Relaxed point defects in WSeTe (P63mc)

Each is one defect in a periodic cell, named by the atoms that it adds and removes. Nearby atoms may have rearranged, and its site needn't be the most stable one. Unless it was free, the lattice is the bulk crystal's, which may come from another functional.

One interstitial H atom (HSe18Te18W18, charge -1), loosely relaxed in r2SCAN+rVV10:
55
Lattice="10.2481 0 0 5.124 8.8751 0 0 0 13.6442" pbc="T T T"
Se 10.263 4.064 1.638
Se 5.121 6.791 1.73
Se 1.639 1.015 1.846
Se 5.127 0.997 1.789
Se 3.388 3.931 1.829
Se 6.852 3.938 1.819
Se 8.543 6.885 1.842
Se 11.95 6.898 1.816
Se 8.608 1.01 1.862
W 3.414 1.949 3.41
W 6.82 1.97 3.409
W 10.242 2.333 3.419
W 8.637 4.847 3.425
W 5.116 4.917 3.419
W 11.861 4.9 3.428
W 6.74 7.831 3.404
W 13.718 7.786 3.405
W 10.257 7.915 3.411
H 5.079 8.614 3.458
Te 1.646 1.002 5.227
Te 8.596 0.996 5.218
Te 8.529 6.896 5.233
Te 5.126 0.998 5.281
Te 3.414 3.91 5.28
Te 6.835 3.915 5.288
Te 5.124 6.812 5.333
Te 11.962 6.915 5.265
Te 10.257 4.028 5.455
Se 3.42 1.974 8.653
Se 6.835 1.973 8.655
Se 10.25 1.979 8.654
Se 5.127 4.932 8.655
Se 8.54 4.938 8.659
Se 11.963 4.938 8.66
Se 6.835 7.898 8.658
Se 10.251 7.895 8.655
Se 13.672 7.898 8.656
W 1.713 1.003 10.264
W 5.13 0.993 10.265
W 8.551 1 10.265
W 3.428 3.947 10.262
W 6.838 3.949 10.262
W 10.254 3.951 10.264
W 5.133 6.908 10.263
W 8.55 6.915 10.264
W 11.965 6.919 10.261
Te 3.419 1.976 12.127
Te 6.835 1.975 12.126
Te 10.251 1.981 12.126
Te 5.128 4.929 12.117
Te 8.54 4.937 12.118
Te 11.965 4.939 12.115
Te 6.836 7.898 12.118
Te 10.253 7.893 12.124
Te 13.67 7.896 12.118

One interstitial H atom (HSe38Te38W38, charge +1), relaxed in r2SCAN+rVV10:
115
Lattice="-11.9561 -8.8751 0 -13.6641 5.9167 0 -6.8321 0 -13.6442" pbc="T T T"
Se -17.079 -7.889 -11.834
Se -25.619 -4.93 -11.832
Se -22.203 -4.93 -11.834
Se -18.787 -4.93 -11.834
Se -15.371 -4.931 -11.833
Se -27.327 -1.972 -11.834
Se -23.911 -1.972 -11.833
Se -20.495 -1.972 -11.833
Se -17.08 -1.973 -11.832
Se -13.664 -1.973 -11.832
Se -10.247 -1.973 -11.833
Se -25.62 0.986 -11.834
Se -22.203 0.986 -11.834
Se -18.787 0.986 -11.833
Se -15.371 0.986 -11.832
Se -11.955 0.987 -11.833
Se -8.539 0.987 -11.834
Se -20.495 3.945 -11.834
Se -17.079 3.944 -11.834
W -18.787 -6.903 -10.227
W -15.372 -6.903 -10.226
W -27.328 -3.944 -10.226
W -23.911 -3.944 -10.225
W -20.495 -3.944 -10.226
W -17.079 -3.945 -10.225
W -13.663 -3.945 -10.225
W -25.62 -0.986 -10.225
W -22.204 -0.987 -10.225
W -18.788 -0.986 -10.225
W -15.372 -0.987 -10.224
W -11.956 -0.986 -10.226
W -8.54 -0.986 -10.227
W -23.912 1.971 -10.226
W -20.496 1.972 -10.226
W -17.08 1.972 -10.225
W -13.664 1.973 -10.224
W -10.247 1.973 -10.226
W -18.787 4.931 -10.226
Te -17.081 -7.892 -8.369
Te -22.204 -4.932 -8.368
Te -18.79 -4.933 -8.369
Te -15.372 -4.933 -8.367
Te -11.957 -4.934 -8.366
Te -27.33 -1.974 -8.367
Te -23.914 -1.974 -8.366
Te -20.497 -1.975 -8.367
Te -17.081 -1.975 -8.366
Te -13.664 -1.975 -8.367
Te -10.25 -1.975 -8.369
Te -22.205 0.983 -8.368
Te -18.789 0.984 -8.367
Te -15.373 0.983 -8.366
Te -11.956 0.984 -8.368
Te -8.541 0.985 -8.369
Te -20.497 3.942 -8.37
Te -17.08 3.942 -8.368
Te -13.664 3.943 -8.367
Se -18.789 -6.863 -5.015
Se -15.378 -6.903 -4.987
Se -11.962 -6.906 -4.983
Se -23.907 -3.943 -4.984
Se -20.498 -3.93 -4.988
Se -17.083 -3.931 -4.987
Se -13.673 -3.947 -4.985
Se -10.259 -3.947 -4.985
Se -22.208 -0.977 -4.985
Se -18.791 -0.975 -4.986
Se -15.374 -0.984 -4.986
Se -11.965 -0.989 -4.985
Se -8.571 -1.001 -5.013
Se -5.094 -1.002 -5.014
Se -20.499 1.98 -4.987
Se -17.073 1.971 -4.986
Se -13.658 1.971 -4.985
Se -10.244 1.973 -4.989
Se -15.364 4.928 -4.986
W -13.673 -7.894 -3.375
W -22.195 -4.93 -3.377
W -18.79 -4.915 -3.378
W -15.385 -4.931 -3.375
W -11.965 -4.933 -3.376
W -8.544 -4.919 -3.376
W -23.912 -1.969 -3.375
W -20.498 -1.959 -3.377
W -17.083 -1.961 -3.375
W -13.671 -1.975 -3.375
W -10.256 -1.974 -3.377
W -6.832 -1.96 -3.384
W -18.787 0.999 -3.375
W -15.365 0.987 -3.375
W -11.948 0.982 -3.376
W -8.533 0.984 -3.385
W -5.133 0.983 -3.385
W -17.07 3.942 -3.377
W -13.657 3.943 -3.376
H -6.841 0.001 -3.309
Te -15.379 -6.902 -1.514
Te -11.958 -6.903 -1.514
Te -23.905 -3.94 -1.514
Te -20.499 -3.928 -1.514
Te -17.079 -3.928 -1.512
Te -13.669 -3.945 -1.512
Te -10.256 -3.948 -1.513
Te -6.832 -3.931 -1.514
Te -22.205 -0.976 -1.513
Te -18.791 -0.974 -1.512
Te -15.371 -0.981 -1.511
Te -11.965 -0.984 -1.514
Te -8.563 -0.995 -1.495
Te -5.097 -0.995 -1.497
Te -17.072 1.971 -1.512
Te -13.656 1.975 -1.513
Te -10.24 1.975 -1.515
Te -6.831 2.007 -1.498
Te -15.359 4.933 -1.512

One interstitial H atom (HSe38Te38W38, atomic moments summing to 0.9 μB), relaxed in r2SCAN+rVV10:
115
Lattice="-11.9561 -8.8751 0 -13.6641 5.9167 0 -6.8321 0 -13.6442" pbc="T T T"
Se -18.788 -4.844 -11.921
Se -10.25 -1.992 -11.857
Se -20.498 3.835 -11.901
Se -17.084 3.927 -11.856
Se -17.111 -7.891 -11.821
Se -25.624 -4.939 -11.84
Se -22.197 -4.927 -11.838
Se -15.385 -4.926 -11.837
Se -27.343 -1.983 -11.848
Se -23.925 -1.983 -11.844
Se -20.503 -1.975 -11.833
Se -17.072 -1.97 -11.833
Se -13.659 -1.975 -11.842
Se -25.628 0.974 -11.841
Se -22.217 0.96 -11.841
Se -18.784 0.96 -11.84
Se -15.37 0.984 -11.844
Se -11.949 0.979 -11.848
Se -8.514 0.984 -11.817
W -15.378 -6.9 -10.241
W -18.79 -6.693 -10.243
W -27.345 -3.954 -10.237
W -20.469 -3.95 -10.227
W -23.915 -3.948 -10.233
W -17.112 -3.947 -10.227
W -13.668 -3.946 -10.234
W -8.506 -1.084 -10.241
W -25.636 -1 -10.233
W -22.221 -1.001 -10.232
W -18.788 -0.998 -10.227
W -15.363 -0.982 -10.231
W -11.942 -0.993 -10.236
H -6.841 -0.214 -10.184
W -20.501 1.929 -10.227
W -23.918 1.96 -10.232
W -17.085 1.961 -10.231
W -13.66 1.961 -10.234
W -10.251 1.978 -10.242
W -18.831 4.839 -10.242
Te -17.113 -7.898 -8.403
Te -22.205 -4.943 -8.374
Te -15.38 -4.941 -8.377
Te -11.968 -4.946 -8.373
Te -27.353 -1.986 -8.376
Te -23.93 -1.989 -8.37
Te -20.51 -1.98 -8.372
Te -17.069 -1.974 -8.372
Te -13.656 -1.98 -8.374
Te -10.246 -1.987 -8.365
Te -22.223 0.954 -8.365
Te -18.783 0.957 -8.365
Te -15.368 0.982 -8.37
Te -11.941 0.978 -8.376
Te -8.52 0.977 -8.407
Te -17.093 3.933 -8.367
Te -13.672 3.933 -8.378
Te -18.791 -4.879 -8.293
Te -20.499 3.859 -8.324
Se -18.789 -6.902 -5.016
Se -15.375 -6.903 -5.019
Se -11.958 -6.903 -5.018
Se -23.914 -3.945 -5.017
Se -20.499 -3.945 -5.015
Se -17.08 -3.944 -5.015
Se -13.666 -3.946 -5.019
Se -10.249 -3.946 -5.019
Se -22.206 -0.988 -5.016
Se -18.791 -0.988 -5.016
Se -15.374 -0.987 -5.019
Se -11.956 -0.988 -5.021
Se -8.54 -0.986 -5.018
Se -5.126 -0.985 -5.017
Se -20.498 1.97 -5.017
Se -17.082 1.972 -5.019
Se -13.665 1.971 -5.02
Se -10.247 1.972 -5.02
Se -15.374 4.93 -5.019
W -13.666 -7.889 -3.41
W -22.206 -4.932 -3.408
W -18.789 -4.931 -3.407
W -15.372 -4.932 -3.408
W -11.957 -4.93 -3.408
W -8.541 -4.932 -3.409
W -23.914 -1.972 -3.408
W -20.498 -1.973 -3.406
W -17.081 -1.972 -3.407
W -13.665 -1.972 -3.412
W -10.248 -1.973 -3.411
W -6.832 -1.974 -3.409
W -18.789 0.985 -3.408
W -15.373 0.985 -3.412
W -11.955 0.984 -3.413
W -8.54 0.986 -3.408
W -5.124 0.987 -3.407
W -17.081 3.944 -3.41
W -13.666 3.943 -3.41
Te -23.913 -3.943 -1.55
Te -13.664 -3.94 -1.55
Te -10.246 -3.941 -1.55
Te -15.37 -0.983 -1.551
Te -11.955 -0.985 -1.552
Te -8.538 -0.985 -1.551
Te -17.078 1.974 -1.551
Te -13.662 1.971 -1.556
Te -10.249 1.973 -1.55
Te -15.371 4.934 -1.552
Te -15.37 -6.901 -1.548
Te -11.957 -6.899 -1.549
Te -20.497 -3.943 -1.548
Te -17.077 -3.942 -1.548
Te -6.832 -3.943 -1.549
Te -22.204 -0.984 -1.546
Te -18.788 -0.983 -1.548
Te -5.122 -0.984 -1.549
Te -6.831 1.975 -1.548
